Relaxed structures: Pm-3m LuMg(100) on I-43d Sc4C3(100)

4 cells of LuMg(100) on 1 of Sc4C3(100), with [001] along [001]; the film is strained by −3.0% and −3.0% in the plane and +3.6% along its normal. The learned potential PET-MAD placed the film on the substrate, for up to three pairs of terminations. DFT then relaxed up to 6 Å on each side of the interface, with the rest of the substrate held and the rest of the film rigid, and the same atoms of each slab alone.

The interface (39 C, 16 Lu, 16 Mg and 52 Sc atoms), relaxed in r2SCAN+rVV10:
123
Lattice="7.1939 0 0 0 7.1939 0 0 0 51.84" pbc="T T F"
Sc 4.596 5.799 6.735
Sc 6.258 2.552 7.204
C 6.369 4.834 7.278
C 5.186 0.572 7.614
Sc 0.075 6.89 7.882
Sc 3.023 0.51 8.231
C 0.979 1.895 8.237
C 2.951 5.465 8.405
Sc 3.402 3.326 8.839
Sc 0.572 4.153 8.87
C 5.487 3.534 9.612
Sc 5.117 5.691 9.749
Sc 5.674 1.403 9.914
C 0.059 6.432 10.115
C 3.502 1.034 10.288
Sc 1.334 1.522 10.526
Sc 2.224 5.861 10.599
C 1.806 3.689 10.997
Sc 6.796 3.943 11.65
Sc 3.946 3.263 11.667
C 4.542 5.431 11.984
C 6.366 1.784 12.064
Sc 3.958 0.361 12.369
Sc 6.833 6.833 12.369
C 1.798 0 12.907
Sc 1.437 2.16 13.445
Sc 2.16 5.034 13.445
C 3.597 2.698 13.806
C 0 4.496 13.806
Sc 5.757 2.16 14.167
Sc 5.034 5.034 14.167
C 5.395 0 14.705
Sc 3.236 0.361 15.243
Sc 0.361 6.833 15.243
C 0.899 1.798 15.605
C 2.698 5.395 15.605
Sc 3.236 3.236 15.966
Sc 0.361 3.958 15.966
C 5.395 3.597 16.504
Sc 5.757 1.437 17.042
Sc 5.034 5.757 17.042
C 3.597 0.899 17.403
C 0 6.295 17.403
Sc 1.437 1.437 17.764
Sc 2.16 5.757 17.764
C 1.798 3.597 18.302
Sc 3.958 3.236 18.84
Sc 6.833 3.958 18.84
C 6.295 1.798 19.201
C 4.496 5.395 19.201
Sc 3.958 0.361 19.563
Sc 6.833 6.833 19.563
C 1.798 0 20.101
Sc 1.437 2.16 20.639
Sc 2.16 5.034 20.639
C 3.597 2.698 21
C 0 4.496 21
Sc 5.757 2.16 21.361
Sc 5.034 5.034 21.361
C 5.395 0 21.899
Sc 3.236 0.361 22.437
Sc 0.361 6.833 22.437
C 0.899 1.798 22.799
C 2.698 5.395 22.799
Sc 3.236 3.236 23.16
Sc 0.361 3.958 23.16
C 5.395 3.597 23.698
Sc 5.757 1.437 24.236
Sc 5.034 5.757 24.236
C 3.584 0.889 24.61
C 0.005 6.298 24.59
Sc 2.152 5.764 24.929
Sc 1.44 1.469 24.976
C 1.811 3.62 25.557
Sc 3.986 3.209 26.039
Sc 6.848 3.952 26.082
C 6.281 1.82 26.364
C 4.546 5.363 26.386
Sc 6.821 6.886 26.718
Sc 3.953 0.28 26.754
C 1.79 7.154 27.391
Sc 2.19 4.929 27.734
Sc 1.466 2.157 27.975
C 3.585 2.872 28.29
C 0.058 4.336 28.377
Sc 5.714 2.138 28.532
Sc 5.099 5.021 28.558
C 5.464 7.193 28.904
Sc 0.415 6.702 29.443
Sc 3.374 0.283 29.543
C 1.05 1.593 30.167
Lu 3.3 3.372 30.574
Lu 0.076 3.689 30.714
Lu 5.687 0.64 31.546
Lu 1.897 0.591 32.091
Mg 3.976 5.624 33.254
Mg 0.138 5.632 33.364
Mg 3.995 2.416 33.576
Mg 0.146 2.456 33.728
Lu 5.679 0.398 35.385
Lu 2.089 0.426 35.455
Lu 2.086 4.103 35.463
Lu 5.63 4.109 35.635
Mg 0.271 2.265 37.418
Mg 3.867 2.265 37.418
Mg 0.271 5.862 37.418
Mg 3.867 5.862 37.418
Lu 2.069 0.467 39.34
Lu 5.666 0.467 39.34
Lu 2.069 4.064 39.34
Lu 5.666 4.064 39.34
Mg 0.273 2.263 41.219
Mg 3.87 2.263 41.219
Mg 0.273 5.86 41.219
Mg 3.87 5.86 41.219
Lu 2.071 0.466 43.133
Lu 5.668 0.466 43.133
Lu 2.071 4.063 43.133
Lu 5.668 4.063 43.133
Mg 0.271 2.262 45.112
Mg 3.868 2.262 45.112
Mg 0.271 5.859 45.112
Mg 3.868 5.859 45.112

The slab of I-43d Sc4C3(100) alone (39 C and 52 Sc atoms), relaxed in r2SCAN+rVV10:
91
Lattice="7.1939 0 0 0 7.1939 0 0 0 38.4" pbc="T T F"
Sc 4.596 5.799 7.633
Sc 6.258 2.552 8.102
C 6.369 4.834 8.176
C 5.186 0.572 8.512
Sc 0.075 6.89 8.78
Sc 3.023 0.51 9.129
C 0.979 1.895 9.135
C 2.951 5.465 9.303
Sc 3.402 3.326 9.737
Sc 0.572 4.153 9.767
C 5.487 3.534 10.51
Sc 5.117 5.691 10.647
Sc 5.674 1.403 10.812
C 0.059 6.432 11.013
C 3.502 1.034 11.186
Sc 1.334 1.522 11.424
Sc 2.224 5.861 11.496
C 1.806 3.689 11.895
Sc 6.796 3.943 12.548
Sc 3.946 3.263 12.564
C 4.542 5.431 12.881
C 6.366 1.784 12.961
Sc 3.958 0.361 13.267
Sc 6.833 6.833 13.267
C 1.798 0 13.805
Sc 1.437 2.16 14.343
Sc 2.16 5.034 14.343
C 3.597 2.698 14.704
C 0 4.496 14.704
Sc 5.757 2.16 15.065
Sc 5.034 5.034 15.065
C 5.395 0 15.603
Sc 3.236 0.361 16.141
Sc 0.361 6.833 16.141
C 0.899 1.798 16.502
C 2.698 5.395 16.502
Sc 3.236 3.236 16.863
Sc 0.361 3.958 16.863
C 5.395 3.597 17.401
Sc 5.757 1.437 17.94
Sc 5.034 5.757 17.94
C 3.597 0.899 18.301
C 0 6.295 18.301
Sc 1.437 1.437 18.662
Sc 2.16 5.757 18.662
C 1.798 3.597 19.2
Sc 3.958 3.236 19.738
Sc 6.833 3.958 19.738
C 6.295 1.798 20.099
C 4.496 5.395 20.099
Sc 3.958 0.361 20.46
Sc 6.833 6.833 20.46
C 1.798 0 20.998
Sc 1.437 2.16 21.537
Sc 2.16 5.034 21.537
C 3.597 2.698 21.898
C 0 4.496 21.898
Sc 5.757 2.16 22.259
Sc 5.034 5.034 22.259
C 5.395 0 22.797
Sc 3.236 0.361 23.335
Sc 0.361 6.833 23.335
C 0.899 1.798 23.696
C 2.698 5.395 23.696
Sc 3.236 3.236 24.057
Sc 0.361 3.958 24.057
C 5.395 3.597 24.595
Sc 5.757 1.437 25.134
Sc 5.034 5.757 25.134
C 3.618 0.961 25.433
C 7.146 6.361 25.548
Sc 1.468 1.405 25.886
Sc 2.117 5.748 25.85
C 1.668 3.604 26.471
Sc 6.679 4.077 26.869
Sc 3.83 3.083 27.012
C 4.355 5.242 27.196
C 6.083 1.894 27.449
Sc 4.056 0.205 27.545
C 1.931 0.054 27.879
Sc 6.978 6.972 27.885
Sc 1.011 2.546 28.721
Sc 2.134 5.141 28.651
C 7.158 4.799 29.092
C 3.367 2.878 29.277
Sc 4.898 4.805 29.251
Sc 5.517 1.834 29.667
C 4.71 6.94 29.858
Sc 2.634 0.774 30.027
C 0.387 0.993 30.216
Sc 6.7 6.421 30.807

The strained slab of Pm-3m LuMg(100) alone (16 Lu and 16 Mg atoms), relaxed in r2SCAN+rVV10:
32
Lattice="7.1939 0 0 0 7.1939 0 0 0 26.88" pbc="T T F"
Lu 2.084 0.509 6.785
Lu 5.681 0.509 6.785
Lu 2.084 4.106 6.785
Lu 5.681 4.106 6.785
Mg 0.286 2.307 8.621
Mg 3.883 2.307 8.621
Mg 0.286 5.904 8.621
Mg 3.883 5.904 8.621
Lu 2.084 0.508 10.521
Lu 5.681 0.508 10.521
Lu 2.084 4.105 10.521
Lu 5.681 4.105 10.521
Mg 0.285 2.307 12.428
Mg 3.881 2.307 12.428
Mg 0.285 5.904 12.428
Mg 3.881 5.904 12.428
Lu 2.083 0.508 14.35
Lu 5.68 0.508 14.35
Lu 2.083 4.105 14.35
Lu 5.68 4.105 14.35
Mg 0.287 2.304 16.228
Mg 3.884 2.304 16.228
Mg 0.287 5.901 16.228
Mg 3.884 5.901 16.228
Lu 2.085 0.507 18.143
Lu 5.682 0.507 18.143
Lu 2.085 4.104 18.143
Lu 5.682 4.104 18.143
Mg 0.285 2.303 20.122
Mg 3.882 2.303 20.122
Mg 0.285 5.901 20.122
Mg 3.882 5.901 20.122

The interface (39 C, 16 Lu, 16 Mg and 52 Sc atoms), relaxed in r2SCAN+rVV10:
123
Lattice="7.1939 0 0 0 7.1939 0 0 0 51.2" pbc="T T F"
Sc 4.596 5.799 6.678
Sc 6.258 2.552 7.146
C 6.369 4.834 7.221
C 5.186 0.572 7.556
Sc 0.075 6.89 7.824
Sc 3.023 0.51 8.173
C 0.979 1.895 8.179
C 2.951 5.465 8.347
Sc 3.402 3.326 8.781
Sc 0.572 4.153 8.812
C 5.487 3.534 9.554
Sc 5.117 5.691 9.691
Sc 5.674 1.403 9.856
C 0.059 6.432 10.057
C 3.502 1.034 10.23
Sc 1.334 1.522 10.468
Sc 2.224 5.861 10.541
C 1.806 3.689 10.939
Sc 3.946 3.263 11.609
Sc 6.796 3.943 11.592
C 4.542 5.431 11.926
C 6.366 1.784 12.006
Sc 3.958 0.361 12.311
Sc 6.833 6.833 12.311
C 1.798 0 12.849
Sc 1.437 2.16 13.387
Sc 2.16 5.034 13.387
C 3.597 2.698 13.748
C 0 4.496 13.748
Sc 5.757 2.16 14.109
Sc 5.034 5.034 14.109
C 5.395 0 14.648
Sc 3.236 0.361 15.185
Sc 0.361 6.833 15.185
C 0.899 1.798 15.547
C 2.698 5.395 15.547
Sc 3.236 3.236 15.908
Sc 0.361 3.958 15.908
C 5.395 3.597 16.446
Sc 5.757 1.437 16.984
Sc 5.034 5.757 16.984
C 3.597 0.899 17.345
C 0 6.295 17.345
Sc 1.437 1.437 17.706
Sc 2.16 5.757 17.706
C 1.798 3.597 18.244
Sc 3.958 3.236 18.782
Sc 6.833 3.958 18.782
C 6.295 1.798 19.144
C 4.496 5.395 19.144
Sc 3.958 0.361 19.505
Sc 6.833 6.833 19.505
C 1.798 0 20.043
Sc 1.437 2.16 20.581
Sc 2.16 5.034 20.581
C 3.597 2.698 20.942
C 0 4.496 20.942
Sc 5.757 2.16 21.303
Sc 5.034 5.034 21.303
C 5.395 0 21.841
Sc 3.236 0.361 22.379
Sc 0.361 6.833 22.379
C 0.899 1.798 22.741
C 2.698 5.395 22.741
Sc 3.236 3.236 23.102
Sc 0.361 3.958 23.102
C 5.395 3.597 23.64
Sc 5.757 1.437 24.178
Sc 5.034 5.757 24.178
C 3.586 0.902 24.533
C 0.004 6.302 24.537
Sc 1.449 1.44 24.9
Sc 2.172 5.736 24.882
C 1.785 3.593 25.462
Sc 3.94 3.207 26.032
Sc 6.804 3.959 25.961
C 4.429 5.376 26.28
C 6.215 1.821 26.361
Sc 3.973 0.319 26.693
Sc 6.826 6.861 26.66
C 1.787 0.062 27.338
Sc 2.145 5.066 27.747
Sc 1.353 2.281 27.788
C 0.001 4.605 28.064
C 3.556 2.886 28.291
Sc 5.02 5.015 28.405
Sc 5.725 2.093 28.638
C 5.219 7.157 28.805
Sc 3.162 0.7 29.446
Sc 0.281 6.885 29.361
C 0.638 1.785 29.817
Mg 0.265 3.98 30.201
Mg 3.207 3.369 30.524
Mg 5.279 6.266 31.13
Mg 2.284 6.003 31.44
Lu 0.579 1.474 32.114
Lu 3.962 1.128 33.081
Lu 0.233 4.796 33.276
Lu 4.022 4.518 33.421
Mg 5.908 2.697 35.004
Mg 2.023 2.769 35.01
Mg 2.097 6.591 34.95
Mg 5.785 6.645 35.021
Lu 0.358 1.076 36.954
Lu 3.955 1.076 36.954
Lu 0.358 4.673 36.954
Lu 3.955 4.673 36.954
Mg 2.156 2.874 38.877
Mg 5.753 2.874 38.877
Mg 2.156 6.471 38.877
Mg 5.753 6.471 38.877
Lu 0.355 1.077 40.76
Lu 3.952 1.077 40.76
Lu 0.355 4.674 40.76
Lu 3.952 4.674 40.76
Mg 2.159 2.877 42.65
Mg 5.756 2.877 42.65
Mg 2.159 6.474 42.65
Mg 5.756 6.474 42.65
Lu 0.362 1.079 44.547
Lu 3.959 1.079 44.547
Lu 0.362 4.676 44.547
Lu 3.959 4.676 44.547

The strained slab of Pm-3m LuMg(100) alone (16 Lu and 16 Mg atoms), relaxed in r2SCAN+rVV10:
32
Lattice="7.1939 0 0 0 7.1939 0 0 0 26.88" pbc="T T F"
Mg 2.102 2.947 6.656
Mg 5.7 2.947 6.656
Mg 2.102 6.543 6.657
Mg 5.7 6.543 6.657
Lu 0.304 1.149 8.695
Lu 3.901 1.148 8.695
Lu 0.305 4.745 8.696
Lu 3.9 4.745 8.696
Mg 2.102 2.946 10.63
Mg 5.699 2.947 10.63
Mg 2.102 6.545 10.63
Mg 5.7 6.544 10.63
Lu 0.304 1.148 12.527
Lu 3.901 1.148 12.527
Lu 0.304 4.745 12.527
Lu 3.901 4.745 12.527
Mg 2.102 2.947 14.449
Mg 5.699 2.947 14.449
Mg 2.102 6.544 14.449
Mg 5.699 6.544 14.449
Lu 0.3 1.15 16.332
Lu 3.897 1.15 16.332
Lu 0.3 4.747 16.332
Lu 3.897 4.747 16.332
Mg 2.105 2.95 18.222
Mg 5.702 2.95 18.222
Mg 2.105 6.547 18.222
Mg 5.702 6.547 18.222
Lu 0.307 1.152 20.119
Lu 3.904 1.152 20.119
Lu 0.307 4.749 20.119
Lu 3.904 4.749 20.119
